Relaxed point defects in TaGe2 (I4/mmm)

Each is one defect in a periodic cell, named by the atoms that it adds and removes. Nearby atoms may have rearranged, and its site needn't be the most stable one. Unless it was free, the lattice is the bulk crystal's, which may come from another functional.

One Ta vacancy (Ge32Ta15), relaxed in r2SCAN:
47
Lattice="6.757 6.757 0 -6.757 6.757 0 0 -6.757 8.4571" pbc="T T T"
Ta -3.378 3.378 0
Ta 0 3.433 0
Ta 3.378 3.378 0
Ta -3.324 6.757 0
Ta 0 6.757 0
Ta 3.324 6.757 0
Ta 0 10.081 0
Ge -1.649 1.649 1.365
Ge 1.649 1.649 1.365
Ge -5.108 5.108 1.365
Ge -1.693 5.064 1.39
Ge 1.693 5.064 1.39
Ge 5.108 5.108 1.365
Ge -1.693 8.45 1.39
Ge 1.693 8.45 1.39
Ge -3.378 3.378 2.829
Ge 0 3.385 2.847
Ge 3.378 3.378 2.829
Ge -3.372 6.757 2.847
Ge 0 6.757 2.834
Ge 3.372 6.757 2.847
Ge 0 10.129 2.847
Ge 0 0 2.932
Ta -5.069 1.688 4.249
Ta -1.688 1.688 4.208
Ta 1.688 1.688 4.208
Ta 5.069 1.688 4.249
Ta -5.069 5.069 4.208
Ta -1.688 5.069 4.249
Ta 1.688 5.069 4.249
Ta 5.069 5.069 4.208
Ge 0 6.757 5.525
Ge 0 -3.372 5.61
Ge -3.372 0 5.61
Ge 0 0 5.624
Ge 3.372 0 5.61
Ge -3.378 3.378 5.629
Ge 0 3.372 5.61
Ge 3.378 3.378 5.629
Ge -1.693 -1.693 7.067
Ge 1.693 -1.693 7.067
Ge -5.108 1.649 7.092
Ge 5.108 1.649 7.092
Ge -1.693 1.693 7.067
Ge 1.693 1.693 7.067
Ge -1.649 5.108 7.092
Ge 1.649 5.108 7.092

One Ge vacancy (Ge31Ta16), relaxed in r2SCAN:
47
Lattice="6.757 6.757 0 -6.757 6.757 0 0 -6.757 8.4571" pbc="T T T"
Ta -3.378 3.378 0.004
Ta 3.378 3.378 0.004
Ge -1.668 1.668 1.385
Ge 1.668 1.668 1.385
Ge -5.089 5.089 1.385
Ge -1.69 5.067 1.383
Ge 1.69 5.067 1.383
Ge 5.089 5.089 1.385
Ge -1.69 8.447 1.383
Ge 1.69 8.447 1.383
Ge -3.378 3.378 2.825
Ge 3.378 3.378 2.825
Ge 0 6.757 2.841
Ge 0 3.319 2.851
Ge -3.438 6.757 2.851
Ge 3.438 6.757 2.851
Ge 0 10.195 2.851
Ta -5.065 1.692 4.222
Ta -1.716 1.716 4.239
Ta 1.716 1.716 4.239
Ta 5.065 1.692 4.222
Ta -5.041 5.041 4.239
Ta 5.041 5.041 4.239
Ta -1.692 5.065 4.222
Ta 1.692 5.065 4.222
Ge 0 0 5.425
Ge 0 -3.385 5.616
Ge -3.385 0 5.616
Ge 3.385 0 5.616
Ge -3.378 3.378 5.614
Ge 0 3.385 5.616
Ge 3.378 3.378 5.614
Ge 0 6.757 5.615
Ge -1.681 -1.681 7.06
Ge 1.681 -1.681 7.06
Ge -5.058 1.699 7.07
Ge -1.681 1.681 7.06
Ge 1.681 1.681 7.06
Ge 5.058 1.699 7.07
Ge -1.699 5.058 7.07
Ge 1.699 5.058 7.07
Ta 0 -3.378 8.441
Ta -3.378 0 8.441
Ta 3.378 0 8.441
Ta 0 3.378 8.441
Ta 0 6.757 8.369
Ta 0 0 8.452
